Relaxed structures from a DFT study of interstitial H near the interface of amorphous Al2O3 on amorphous SiO2

They can include metastable forms and reference structures, such as a clean host or a free molecule. Learned potentials proposed many of the starting structures, and made any amorphous part.

A periodic cell (Al52HO148Si35, charge -1), relaxed in r2SCAN:
236
Lattice="11 0 0 0 11 0 0 0 24.3453" pbc="T T T"
Al 2.367 8.379 0.04
Al 5.383 0.958 0.1
Al 2.525 2.86 0.105
O 2.876 6.309 0.196
Si 7.147 7.431 0.264
O 1.076 1.912 0.36
Si 8.92 5.159 0.386
O 4.172 8.682 0.356
O 4.127 2.154 0.474
Al 6.019 4.825 0.539
O 2.328 10.257 0.585
Al 0.807 0.182 0.718
Al 10.539 2.791 0.764
O 7.667 4.328 1.094
O 9.529 1.475 1.169
O 6.08 6.541 1.172
Al 9.859 7.736 1.248
O 8.114 8.299 1.279
Al 3.794 10.016 1.572
O 5.12 0.162 1.723
O 2.653 3.662 1.744
O 9.512 6.023 1.672
O 1.861 7.966 1.699
Al 2.385 6.287 1.918
O 5.451 4.116 2.038
Al 4.201 2.937 2.14
O 10.922 3.513 2.361
Al 8.509 1.244 2.507
O 0.602 10.831 2.488
O 10.523 8.506 2.615
Al 7.418 9.075 2.837
O 7.495 10.817 2.77
O 1.195 5.505 2.943
Al 5.436 6.748 2.902
Al 1.256 9.169 2.865
O 7.086 2.253 3.047
Al 7.141 4.092 2.956
Al 10.322 5.108 2.975
O 5.819 8.428 2.991
Al 5.929 0.839 3.225
Al 1.522 3.648 3.156
O 3.688 6.409 3.169
O 3.062 9.854 3.164
O 4.425 1.987 3.607
O 8.761 4.342 3.681
Al 0.3 0.858 3.881
O 9.58 1.343 3.941
O 1.647 1.969 3.886
O 6.373 5.584 3.915
O 8.398 8.379 4.097
O 10.171 6.237 4.316
Al 10.202 7.968 4.333
O 2.75 4.044 4.423
O 0.984 8.534 4.517
Al 3.866 10.258 4.664
O 5.547 10.82 4.66
Al 3.013 5.733 4.756
Al 3.159 2.32 4.963
Al 9.129 5.171 5.331
Al 9.395 2.374 5.37
O 10.857 3.325 5.385
O 0.233 10.887 5.43
O 3 0.514 5.583
O 3.562 8.785 5.617
Al 6.217 5.924 5.739
O 4.4 5.687 5.791
Al 7.883 8.201 5.798
O 7.998 6.374 5.988
Al 1.875 8.309 5.97
O 8.363 3.638 6.053
O 1.988 6.569 6.124
O 7.967 10.03 6.104
Al 6.494 0.021 6.203
O 6.102 7.71 6.18
O 9.837 8.326 6.184
Al 9.687 10.43 6.417
Al 1.586 0.145 6.551
O 6.54 1.659 6.593
O 9.489 1.238 6.711
O 3.532 2.941 6.673
O 10.284 5.47 6.728
Al 4.726 8.513 6.899
Al 10.985 3.923 7
O 6.093 4.59 7.016
Al 7.097 3.157 7.138
Al 4.329 4.545 7.242
O 1.678 9.516 7.336
O 5.592 9.995 7.251
Al 9.802 6.915 7.595
O 1.261 1.446 7.678
O 1.555 4.224 7.661
Al 1.837 5.938 7.856
Al 2.515 2.792 8.228
O 10.104 10.482 8.166
Al 10.498 1.313 8.308
O 3.558 5.89 8.309
O 10.128 3.111 8.354
O 0.447 6.975 8.439
O 8.73 8.126 8.498
O 3.982 8.769 8.524
O 8.68 5.702 8.73
O 7.35 3.281 8.943
O 4.242 3.628 8.966
Al 2.414 9.409 8.999
Al 5.683 9.633 8.998
Al 8.906 9.721 9.205
Al 8.966 4.052 9.306
O 7.298 10.418 9.316
Al 7.709 7.006 9.388
O 6.197 7.945 9.628
O 5.026 0.143 9.715
Al 5.826 3.663 9.818
O 1.919 2.719 9.921
O 2.405 10.874 9.972
Al 3.724 5.345 10.101
O 1.755 5.464 10.099
O 10.808 1.045 10.159
Al 0.672 6.89 10.214
O 1.891 8.219 10.274
O 5.621 5.307 10.374
Al 6.642 0.672 10.512
Al 1.549 1.246 10.82
O 9.498 9.881 10.814
O 8.267 1.241 10.935
O 9.743 4.159 10.858
O 5.876 2.432 11.103
O 7.768 6.77 11.122
O 4.001 6.868 11.117
Al 4.002 10.853 11.12
Si 9.629 0.426 11.191
Al 1.497 3.969 11.226
Al 5.86 6.99 11.238
O 10.31 7.264 11.152
Si 2.927 7.991 11.588
O 3.289 4.177 11.664
O 3.703 9.32 11.847
O 5.781 10.951 11.942
O 3.023 0.952 12.112
Si 9.05 7.094 12.124
O 0.916 2.396 12.176
O 7.551 4.01 12.211
Si 9.138 4.301 12.355
O 0.844 4.999 12.503
Si 6.386 3.007 12.597
O 10.187 0.626 12.696
O 1.967 7.405 12.72
O 6.038 7.765 12.821
O 9.223 5.762 13.015
O 8.603 8.286 13.111
Si 10.761 2.025 13.3
O 5.265 3.937 13.313
Si 3.652 4.071 13.268
O 9.689 3.201 13.368
Si 6.078 0.274 13.503
O 6.81 1.738 13.512
Si 1.54 6.026 13.504
Si 3.216 1.127 13.747
Si 7.123 8.439 13.809
O 3.101 2.722 13.995
O 2.953 5.332 14.021
O 6.904 10.049 14.098
O 4.639 0.511 14.194
O 2.139 0.289 14.588
O 0.47 6.51 14.59
O 0.126 1.789 14.84
O 7.169 7.782 15.283
Si 1.033 0.756 15.69
Si 10.974 6.619 16.12
O 0.237 10.486 16.238
O 9.85 5.52 16.511
O 10.363 8.089 16.452
O 1.717 1.536 16.894
O 1.325 6.348 16.932
Si 7.011 7.947 16.887
O 5.52 7.468 17.262
Si 10.714 9.408 17.331
O 7.222 9.533 17.283
O 7.909 6.833 17.648
O 8.249 1.282 17.707
O 1.591 3.905 17.847
Si 8.931 5.59 17.865
O 3.608 5.713 17.921
O 3.249 8.351 17.95
O 8.251 4.1 18.045
Si 2.016 5.441 18.058
Si 4.302 7.153 18.229
O 9.503 10.034 18.18
Si 8.031 10.69 18.153
Si 1.75 2.366 18.275
O 0.78 8.992 18.449
Si 8.061 2.612 18.722
O 3.206 2.158 18.961
Si 2.271 9.083 19.004
O 9.848 6.085 19.107
O 2.677 10.623 19.128
O 0.669 1.744 19.321
O 6.524 2.359 19.252
O 1.48 5.954 19.488
O 7.245 10.827 19.575
O 4.673 7.154 19.819
Si 3.285 0.87 19.949
O 8.998 2.485 20.023
Si 6.326 1.038 20.194
Si 0.022 5.696 20.183
O 4.803 0.533 20.257
O 2.428 8.334 20.425
O 10.909 4.151 20.467
Si 0.705 1.349 20.926
Si 3.665 7.504 21.047
O 2.325 1.169 21.24
O 10.993 10.92 21.212
Si 9.656 3.344 21.326
H 8.924 4.647 21.486
O 10.988 6.56 21.541
O 6.635 1.377 21.717
O 10.922 2.329 21.921
O 3.308 6.185 21.903
O 4.427 8.512 22.05
O 9.933 8.822 22.109
Si 10.098 10.391 22.47
O 8.647 0.075 22.636
O 8.652 2.759 22.625
Si 0.025 7.74 22.624
Si 7.8 1.444 22.841
O 1.526 8.275 22.914
O 2.512 4.037 23.233
Si 3.42 5.353 23.279
O 5.014 10.707 23.346
Si 5.054 9.134 23.355
O 4.967 4.938 23.567
O 6.506 8.446 23.581
O 8.01 6.25 23.878
O 10.806 10.432 23.92
O 10.526 7.297 24.104
O 10.084 4.231 24.224
O 6.974 1.532 24.253

A periodic cell (Al52HO148Si35, charge +1), relaxed in r2SCAN:
236
Lattice="11 0 0 0 11 0 0 0 24.3453" pbc="T T T"
Al 2.417 8.362 0.048
Al 5.355 0.969 0.155
Al 2.528 2.914 0.155
O 2.888 6.319 0.187
Si 7.15 7.389 0.25
O 4.223 8.667 0.349
O 1.089 1.951 0.392
Si 8.912 5.11 0.407
O 4.098 2.156 0.524
Al 6.008 4.795 0.588
O 2.407 10.242 0.588
Al 0.922 0.199 0.7
Al 10.54 2.775 0.845
O 9.463 1.489 1.144
O 7.66 4.311 1.124
O 6.086 6.519 1.171
Al 9.851 7.72 1.253
O 8.104 8.28 1.257
O 9.573 5.995 1.632
Al 3.856 9.956 1.629
O 5.14 0.156 1.744
O 1.88 7.956 1.694
O 2.659 3.728 1.768
Al 2.395 6.267 1.937
O 5.449 4.1 2.084
Al 4.18 2.948 2.204
O 10.927 3.515 2.395
O 0.621 10.829 2.448
Al 8.52 1.24 2.543
O 10.522 8.508 2.602
Al 7.408 9.073 2.835
O 7.503 10.813 2.767
Al 5.444 6.752 2.918
O 5.79 8.449 2.927
Al 1.265 9.158 2.867
Al 7.141 4.085 3.005
Al 10.33 5.115 3
O 1.192 5.51 2.965
O 7.097 2.247 3.079
Al 1.522 3.656 3.203
O 3.701 6.401 3.177
O 3.065 9.842 3.187
Al 5.938 0.839 3.263
O 4.436 1.972 3.638
O 8.769 4.353 3.684
Al 0.335 0.836 3.883
O 9.619 1.338 3.937
O 1.675 1.959 3.869
O 6.385 5.596 3.929
O 8.382 8.361 4.087
O 10.159 6.248 4.32
Al 10.199 7.975 4.337
O 2.778 4.036 4.432
O 0.985 8.521 4.508
Al 3.87 10.252 4.692
O 5.556 10.799 4.674
Al 3.038 5.726 4.776
Al 3.169 2.307 4.995
Al 9.133 5.169 5.347
Al 9.427 2.354 5.383
O 10.891 3.307 5.389
O 0.257 10.87 5.427
O 3.003 0.508 5.6
O 3.564 8.77 5.621
O 4.415 5.678 5.817
Al 6.229 5.917 5.765
Al 7.889 8.196 5.804
O 8.011 6.37 6.019
Al 1.874 8.3 5.966
O 8.386 3.621 6.053
O 1.997 6.557 6.111
O 7.978 10.02 6.105
Al 6.506 0.007 6.225
O 6.106 7.708 6.157
O 9.846 8.329 6.177
Al 9.701 10.406 6.427
Al 1.594 0.128 6.575
O 6.556 1.649 6.595
O 9.512 1.216 6.715
O 3.538 2.933 6.691
O 10.307 5.455 6.722
Al 4.73 8.493 6.901
Al 10.992 3.902 7.014
O 6.112 4.573 7.029
Al 7.122 3.142 7.152
Al 4.347 4.523 7.267
O 1.682 9.49 7.343
O 5.6 9.972 7.26
Al 9.817 6.888 7.606
O 1.27 1.43 7.697
O 1.557 4.208 7.681
Al 1.848 5.922 7.826
Al 2.522 2.779 8.25
O 10.119 10.463 8.176
Al 10.508 1.291 8.323
O 3.551 5.857 8.329
O 10.135 3.088 8.368
O 0.472 6.947 8.444
O 8.756 8.099 8.505
O 3.991 8.732 8.53
O 8.719 5.673 8.748
O 7.366 3.263 8.96
O 4.252 3.599 8.986
Al 2.42 9.365 9.007
Al 5.703 9.594 9.002
Al 8.929 9.692 9.216
Al 8.985 4.024 9.336
O 7.317 10.377 9.324
Al 7.739 6.976 9.398
O 6.217 7.899 9.623
O 5.046 0.104 9.72
Al 5.837 3.623 9.837
O 1.925 2.702 9.941
O 2.417 10.836 9.97
Al 3.721 5.306 10.121
O 10.819 1.016 10.177
O 1.759 5.428 10.173
Al 0.687 6.856 10.219
O 1.897 8.188 10.303
O 5.623 5.263 10.4
Al 6.66 0.627 10.518
Al 1.564 1.215 10.81
O 9.516 9.845 10.83
O 8.28 1.206 10.947
O 9.759 4.131 10.897
O 5.906 2.387 11.121
O 7.786 6.727 11.133
O 4.007 6.838 11.123
Al 4.009 10.805 11.105
Si 9.64 0.392 11.204
Al 5.862 6.942 11.22
O 10.333 7.228 11.172
Al 1.51 3.938 11.272
Si 2.937 7.957 11.611
O 3.31 4.121 11.701
O 3.695 9.296 11.879
O 5.803 10.89 11.948
O 3.059 0.939 12.084
Si 9.066 7.059 12.129
O 0.929 2.35 12.195
O 7.568 3.974 12.267
Si 9.152 4.278 12.391
Si 6.418 2.939 12.617
O 0.891 4.935 12.61
O 10.179 0.598 12.721
O 2.01 7.357 12.774
O 6.029 7.729 12.799
O 9.256 5.743 13.05
O 8.606 8.251 13.122
Si 10.764 1.999 13.301
Si 3.684 3.989 13.295
O 9.711 3.184 13.413
O 5.288 3.83 13.363
Si 6.079 0.215 13.506
O 6.837 1.664 13.532
Si 1.643 5.967 13.555
Si 3.223 1.064 13.712
Si 7.111 8.395 13.776
O 3.09 2.647 14.025
O 3.05 5.273 14.068
O 6.885 9.986 14.141
O 4.634 0.451 14.2
O 2.105 0.171 14.477
O 0.687 6.443 14.765
O 0.133 1.748 14.856
O 7.132 7.691 15.248
Si 1.048 0.665 15.592
Si 0.02 6.514 16.201
O 0.158 10.452 16.221
O 9.865 5.412 16.46
O 10.333 7.996 16.478
O 1.844 1.324 16.809
Si 6.977 7.786 16.829
O 1.181 6.34 17.3
O 5.492 7.348 17.265
Si 10.794 9.303 17.257
O 7.353 9.367 17.283
O 1.735 3.785 17.616
O 7.864 6.67 17.583
O 8.274 1.126 17.655
Si 8.921 5.474 17.782
O 3.261 8.297 17.891
O 8.278 3.967 17.969
Si 1.881 2.267 18.095
Si 7.962 10.587 18.14
Si 1.925 5.264 18.232
O 3.493 5.681 18.219
Si 4.291 7.1 18.283
O 9.567 9.954 18.355
O 0.785 8.983 18.451
Si 8.068 2.496 18.621
O 3.286 2.049 18.874
O 9.818 6.018 19.022
Si 2.305 8.988 18.975
O 2.689 10.524 19.123
O 0.722 1.78 19.152
O 6.554 2.243 19.178
H 10 10.184 19.216
O 7.256 10.731 19.581
O 1.213 5.237 19.699
O 4.76 7.243 19.84
Si 3.322 0.784 19.887
O 9.06 2.379 19.908
O 4.822 0.425 20.227
Si 6.323 0.964 20.169
Si 10.766 5.694 20.303
O 2.402 8.143 20.341
Si 0.75 1.331 20.726
O 10.817 0.016 20.96
O 2.313 1.098 21.136
O 9.858 4.625 21.092
Si 3.716 7.506 21.068
Si 9.606 3.079 21.291
O 0.046 6.803 21.404
O 6.632 1.377 21.658
O 0.056 2.443 21.657
O 3.394 6.179 21.908
O 4.363 8.615 22.035
O 9.959 8.947 22.077
Si 10.118 10.51 22.4
O 8.555 2.833 22.48
O 8.681 0.204 22.633
Si 0.055 7.864 22.617
Si 7.722 1.489 22.839
O 1.568 8.34 22.907
O 2.517 4.044 23.229
Si 3.45 5.345 23.296
Si 5.089 9.132 23.355
O 5.147 10.707 23.361
O 6.506 8.353 23.507
O 4.982 4.894 23.59
O 10.997 10.678 23.707
O 8.037 6.211 23.876
O 10.513 7.414 24.065
O 6.902 1.666 24.205
O 10.03 4.141 24.208

A periodic cell (Al52HO148Si35, charge +1), relaxed in r2SCAN:
236
Lattice="11 0 0 0 11 0 0 0 24.3453" pbc="T T T"
Al 2.382 8.438 0.046
Al 5.348 1.017 0.127
Al 2.486 2.922 0.14
O 2.868 6.359 0.2
Si 7.117 7.438 0.245
O 1.025 1.966 0.339
O 4.185 8.739 0.321
Si 8.882 5.174 0.418
O 4.068 2.178 0.495
Al 5.973 4.837 0.589
O 2.369 10.313 0.586
Al 0.857 0.229 0.744
Al 10.498 2.824 0.836
O 7.629 4.369 1.129
O 9.428 1.54 1.158
O 6.056 6.565 1.17
Al 9.836 7.78 1.243
O 8.081 8.334 1.241
O 9.534 6.057 1.647
Al 3.825 10.026 1.611
O 5.131 0.204 1.724
O 1.866 8.022 1.693
O 2.62 3.706 1.763
Al 2.372 6.337 1.938
O 5.415 4.127 2.077
Al 4.156 2.96 2.181
O 10.903 3.55 2.392
O 0.604 10.876 2.492
Al 8.5 1.282 2.562
O 10.509 8.546 2.606
Al 7.397 9.112 2.833
O 7.486 10.853 2.775
O 1.173 5.546 2.937
Al 5.424 6.795 2.918
O 5.782 8.487 2.935
Al 1.248 9.206 2.88
Al 7.118 4.125 3.001
Al 10.308 5.157 2.991
O 7.074 2.288 3.086
Al 1.502 3.692 3.195
O 3.678 6.45 3.181
O 3.056 9.891 3.179
Al 5.919 0.876 3.257
O 4.408 1.998 3.627
O 8.748 4.397 3.683
Al 0.312 0.883 3.916
O 1.65 2.003 3.887
O 6.36 5.63 3.924
O 9.593 1.371 3.959
O 8.372 8.391 4.082
O 10.16 6.276 4.327
Al 10.188 8.004 4.336
O 2.756 4.078 4.428
O 0.973 8.556 4.513
Al 3.858 10.292 4.687
O 5.543 10.839 4.674
Al 3.03 5.762 4.778
Al 3.15 2.346 4.989
Al 9.125 5.197 5.347
Al 9.404 2.379 5.408
O 10.87 3.327 5.405
O 0.24 10.902 5.447
O 2.988 0.541 5.601
O 3.555 8.807 5.616
O 4.405 5.711 5.819
Al 6.218 5.948 5.762
Al 7.878 8.224 5.798
O 7.999 6.398 6.013
Al 1.868 8.332 5.967
O 8.371 3.655 6.059
O 1.99 6.591 6.116
O 7.968 10.048 6.105
Al 6.497 0.04 6.222
O 6.097 7.739 6.154
O 9.832 8.355 6.182
Al 9.688 10.432 6.439
Al 1.587 0.155 6.583
O 6.547 1.68 6.6
O 9.491 1.24 6.738
O 3.528 2.968 6.686
O 10.295 5.485 6.728
Al 4.722 8.529 6.894
Al 10.981 3.933 7.022
O 6.102 4.607 7.031
Al 7.108 3.175 7.156
Al 4.34 4.556 7.268
O 1.679 9.516 7.348
O 5.594 10.003 7.26
Al 9.811 6.92 7.61
O 1.264 1.459 7.703
O 1.549 4.24 7.682
Al 1.841 5.953 7.83
Al 2.514 2.809 8.243
O 10.12 10.485 8.185
Al 10.502 1.317 8.331
O 3.544 5.886 8.333
O 10.131 3.115 8.377
O 0.464 6.975 8.453
O 8.757 8.124 8.522
O 3.99 8.754 8.53
O 8.71 5.7 8.757
O 7.359 3.291 8.964
O 4.25 3.628 8.984
Al 2.417 9.383 9.008
Al 5.705 9.617 9
Al 8.933 9.717 9.229
Al 8.978 4.05 9.341
O 7.32 10.4 9.323
Al 7.738 7.004 9.411
O 6.215 7.926 9.639
O 5.052 0.126 9.721
Al 5.83 3.646 9.841
O 1.926 2.728 9.935
O 2.419 10.854 9.969
Al 3.718 5.334 10.121
O 10.824 1.036 10.181
O 1.757 5.455 10.176
Al 0.681 6.879 10.227
O 1.893 8.211 10.313
O 5.623 5.289 10.407
Al 6.667 0.648 10.517
Al 1.573 1.239 10.803
O 9.511 9.87 10.847
O 8.286 1.233 10.945
O 9.764 4.16 10.898
O 5.91 2.404 11.121
O 4.003 6.864 11.13
Al 4.013 10.822 11.098
Si 9.646 0.418 11.213
O 7.784 6.759 11.15
Al 5.856 6.963 11.229
O 10.334 7.254 11.195
Al 1.516 3.958 11.267
Si 2.932 7.982 11.621
O 3.319 4.145 11.693
O 3.693 9.321 11.888
O 5.823 10.894 11.947
O 3.089 0.985 12.057
Si 9.065 7.075 12.148
O 0.94 2.371 12.188
O 7.577 3.988 12.267
Si 9.161 4.293 12.393
Si 6.428 2.953 12.615
O 0.9 4.951 12.607
O 10.185 0.627 12.729
O 2.01 7.379 12.789
O 6.019 7.729 12.826
O 9.257 5.756 13.061
O 8.597 8.248 13.168
Si 10.784 2.024 13.306
Si 3.696 4.008 13.286
O 9.724 3.205 13.417
O 5.301 3.849 13.359
Si 6.083 0.231 13.504
O 6.847 1.676 13.53
Si 1.654 5.977 13.555
Si 3.231 1.09 13.688
Si 7.098 8.408 13.79
O 3.1 2.671 14.015
O 3.069 5.295 14.06
O 4.638 0.475 14.189
O 6.871 9.995 14.16
O 2.104 0.182 14.406
O 0.696 6.409 14.777
O 0.178 1.79 14.853
O 7.084 7.714 15.296
Si 1.068 0.654 15.555
O 0.174 10.451 16.136
Si 0.006 6.55 16.192
O 9.751 5.508 16.429
O 10.372 8.017 16.449
O 1.911 1.282 16.762
Si 6.77 7.955 16.827
Si 10.692 9.392 17.239
O 1.094 6.24 17.332
O 5.45 7.174 17.288
O 6.992 9.479 17.34
O 8.187 1.212 17.598
O 1.624 3.686 17.683
O 7.914 6.944 17.748
Si 8.928 5.469 17.796
O 3.183 8.193 17.84
O 8.163 4.056 17.946
O 9.375 9.897 18.035
Si 1.86 2.152 18.098
Si 7.95 10.637 18.088
Si 1.835 5.17 18.269
O 3.407 5.588 18.265
Si 4.194 7.012 18.296
O 0.747 9.084 18.407
H 8.298 7.46 18.48
Si 8.011 2.535 18.594
O 3.269 2.009 18.887
Si 2.257 8.974 18.913
O 0.727 1.536 19.11
O 9.749 6.057 19.052
O 2.844 10.445 19.079
O 6.519 2.315 19.195
O 7.288 10.814 19.561
O 1.106 5.179 19.727
O 9.069 2.474 19.827
O 4.694 7.221 19.832
Si 3.347 0.732 19.889
Si 6.345 1.011 20.174
O 4.851 0.47 20.296
O 2.341 8.132 20.295
Si 10.701 5.688 20.363
Si 0.763 1.314 20.738
O 2.317 1.001 21.129
O 9.702 4.679 21.123
Si 3.65 7.537 21.061
Si 9.662 3.09 21.232
O 10.756 0.186 21.27
O 0.217 2.671 21.414
O 0.036 6.795 21.436
O 6.712 1.464 21.641
O 3.344 6.221 21.922
O 4.326 8.662 21.997
O 9.948 8.941 22.083
O 8.795 2.631 22.499
Si 0.05 7.88 22.631
Si 10.024 10.477 22.551
O 8.53 0.042 22.802
Si 7.747 1.45 22.87
O 1.561 8.381 22.891
O 2.482 4.082 23.241
Si 3.415 5.383 23.309
Si 5.058 9.179 23.32
O 5.156 10.753 23.33
O 6.46 8.374 23.487
O 4.952 4.936 23.587
O 8.014 6.266 23.874
O 10.825 10.527 23.929
O 10.534 7.409 24.081
O 6.879 1.755 24.188
O 9.992 4.201 24.215

A periodic cell (Al52HO148Si35, charge +1), relaxed in r2SCAN:
236
Lattice="11 0 0 0 11 0 0 0 24.3453" pbc="T T T"
Al 5.329 0.991 0.133
Al 2.485 2.912 0.143
Al 2.379 8.408 0.052
O 2.856 6.34 0.195
Si 7.11 7.425 0.242
O 1.029 1.952 0.344
O 4.183 8.699 0.335
Si 8.878 5.157 0.41
O 4.062 2.165 0.505
Al 5.97 4.824 0.584
O 2.375 10.284 0.592
Al 0.871 0.212 0.747
Al 10.499 2.81 0.834
O 7.627 4.354 1.127
O 9.425 1.531 1.157
O 6.05 6.551 1.168
O 8.066 8.319 1.247
Al 9.82 7.774 1.25
O 9.542 6.042 1.633
Al 3.832 9.992 1.619
O 5.125 0.183 1.732
O 1.854 7.995 1.697
O 2.619 3.707 1.762
Al 2.369 6.31 1.938
O 5.415 4.117 2.076
Al 4.152 2.954 2.186
O 10.903 3.542 2.385
O 0.609 10.861 2.492
Al 8.5 1.27 2.56
O 10.501 8.54 2.61
Al 7.387 9.102 2.837
O 7.484 10.842 2.776
O 1.172 5.532 2.949
Al 5.421 6.782 2.915
O 5.77 8.477 2.934
Al 1.247 9.188 2.88
Al 7.117 4.114 2.999
Al 10.307 5.147 2.988
O 7.074 2.277 3.086
Al 1.499 3.681 3.199
O 3.677 6.433 3.178
O 3.054 9.868 3.184
Al 5.918 0.865 3.257
O 4.41 1.988 3.628
O 8.748 4.386 3.68
Al 0.316 0.868 3.914
O 1.652 1.991 3.884
O 6.361 5.621 3.922
O 9.597 1.36 3.956
O 8.364 8.383 4.085
O 10.152 6.27 4.32
Al 10.183 7.997 4.338
O 2.76 4.064 4.426
O 0.97 8.545 4.515
Al 3.86 10.28 4.688
O 5.545 10.831 4.677
Al 3.032 5.749 4.775
Al 3.152 2.334 4.99
Al 9.125 5.191 5.344
Al 9.411 2.373 5.402
O 10.877 3.322 5.398
O 0.246 10.893 5.449
O 2.99 0.531 5.6
O 3.556 8.796 5.619
O 4.406 5.7 5.819
Al 6.22 5.94 5.761
Al 7.878 8.217 5.803
O 8 6.39 6.015
Al 1.868 8.325 5.967
O 8.378 3.648 6.057
O 1.992 6.582 6.109
O 7.97 10.042 6.108
Al 6.498 0.034 6.225
O 6.097 7.729 6.157
O 9.832 8.347 6.181
Al 9.691 10.428 6.437
Al 1.592 0.145 6.586
O 6.554 1.673 6.609
O 9.499 1.236 6.733
O 3.53 2.96 6.686
O 10.301 5.48 6.723
Al 4.723 8.519 6.898
Al 10.986 3.926 7.017
O 6.107 4.598 7.029
Al 7.12 3.17 7.159
Al 4.345 4.546 7.268
O 5.593 9.995 7.259
O 1.685 9.507 7.353
Al 9.817 6.911 7.61
O 1.272 1.452 7.703
O 1.552 4.234 7.684
Al 1.847 5.947 7.817
Al 2.52 2.804 8.245
O 10.125 10.479 8.181
Al 10.511 1.311 8.329
O 3.543 5.88 8.334
O 10.14 3.108 8.373
O 0.476 6.968 8.451
O 8.763 8.116 8.519
O 3.996 8.743 8.535
O 8.729 5.695 8.762
O 7.377 3.297 8.963
O 4.262 3.625 8.979
Al 2.425 9.377 9.016
Al 5.711 9.608 8.999
Al 8.937 9.71 9.222
Al 9 4.046 9.347
O 7.326 10.394 9.312
Al 7.747 6.995 9.414
O 6.226 7.921 9.641
O 5.058 0.119 9.716
Al 5.844 3.652 9.833
O 1.939 2.727 9.939
O 2.43 10.849 9.975
Al 3.726 5.334 10.123
O 10.84 1.029 10.176
O 1.763 5.451 10.2
Al 0.689 6.875 10.224
O 1.9 8.207 10.326
O 5.63 5.293 10.402
Al 6.677 0.646 10.502
Al 1.588 1.236 10.803
O 9.519 9.864 10.838
O 8.303 1.232 10.917
O 9.821 4.166 10.894
O 5.932 2.401 11.104
O 4.008 6.863 11.14
Al 4.032 10.821 11.105
Si 9.656 0.412 11.2
O 7.798 6.745 11.152
Al 5.866 6.966 11.234
O 10.347 7.252 11.194
Al 1.53 3.953 11.281
Si 2.941 7.983 11.634
O 3.344 4.14 11.686
O 3.697 9.324 11.898
O 5.837 10.899 11.937
O 3.111 0.992 12.058
Si 9.076 7.077 12.146
O 0.954 2.363 12.19
O 7.618 3.985 12.22
Si 9.197 4.296 12.384
Si 6.475 2.946 12.588
O 10.187 0.621 12.718
O 0.948 4.938 12.655
O 2.025 7.384 12.818
O 6.036 7.745 12.814
O 9.295 5.756 13.062
O 8.613 8.242 13.168
Si 10.791 2.012 13.3
O 5.353 3.841 13.337
Si 3.752 4.008 13.27
O 9.744 3.205 13.413
Si 6.124 0.235 13.492
O 6.903 1.674 13.5
Si 1.733 5.965 13.57
Si 3.273 1.108 13.687
Si 7.11 8.404 13.806
O 3.135 2.689 14.011
O 3.161 5.311 14.045
O 6.91 10.003 14.141
O 4.685 0.505 14.182
O 2.158 0.206 14.427
O 0.177 1.764 14.844
O 0.851 6.341 14.886
O 7.089 7.71 15.283
Si 1.09 0.651 15.551
Si 10.891 6.559 16.1
O 0.259 10.401 16.11
O 9.716 5.495 16.405
O 10.33 8.035 16.372
O 1.862 1.319 16.784
Si 6.846 7.868 16.858
O 5.377 7.291 17.229
Si 10.67 9.396 17.21
O 7.04 9.443 17.304
O 0.855 6.31 17.515
O 8.12 1.22 17.572
O 1.655 3.757 17.639
O 7.789 6.789 17.657
Si 8.795 5.551 17.76
O 3.156 8.349 17.884
O 8.196 4.055 17.998
O 9.409 10.004 17.983
Si 7.926 10.621 18.046
Si 1.852 2.213 18.095
O 3.333 5.736 18.169
H 0.05 6.414 18.198
Si 1.846 5.183 18.325
Si 4.178 7.148 18.264
O 0.677 8.994 18.399
Si 7.982 2.527 18.585
O 3.274 2.043 18.849
O 9.879 6.099 18.941
Si 2.171 9.024 18.973
O 0.721 1.719 19.161
O 6.495 2.314 19.217
O 2.6 10.535 19.232
O 7.268 10.797 19.527
O 9.031 2.394 19.834
O 1.103 5.176 19.767
O 4.646 7.243 19.818
Si 3.308 0.809 19.911
Si 6.316 0.972 20.144
O 4.811 0.426 20.209
O 2.288 8.116 20.312
Si 10.655 5.682 20.369
Si 0.773 1.447 20.783
O 9.565 4.692 20.992
Si 3.617 7.528 21.06
O 2.351 1.24 21.167
Si 9.546 3.106 21.209
O 10.883 0.212 21.279
O 0.1 2.73 21.494
O 10.987 6.749 21.476
O 6.632 1.357 21.645
O 3.329 6.196 21.908
O 4.294 8.638 22.011
O 9.992 8.979 22.035
O 8.616 2.743 22.46
Si 10.085 10.51 22.524
Si 0.034 7.887 22.629
O 8.61 0.128 22.742
Si 7.702 1.456 22.839
O 1.557 8.342 22.898
O 2.475 4.065 23.237
Si 3.407 5.367 23.302
Si 5.039 9.153 23.327
O 5.108 10.726 23.343
O 6.452 8.366 23.486
O 4.944 4.925 23.586
O 8.004 6.25 23.872
O 10.843 10.517 23.927
O 10.486 7.441 24.071
O 6.864 1.71 24.185
O 9.985 4.18 24.201
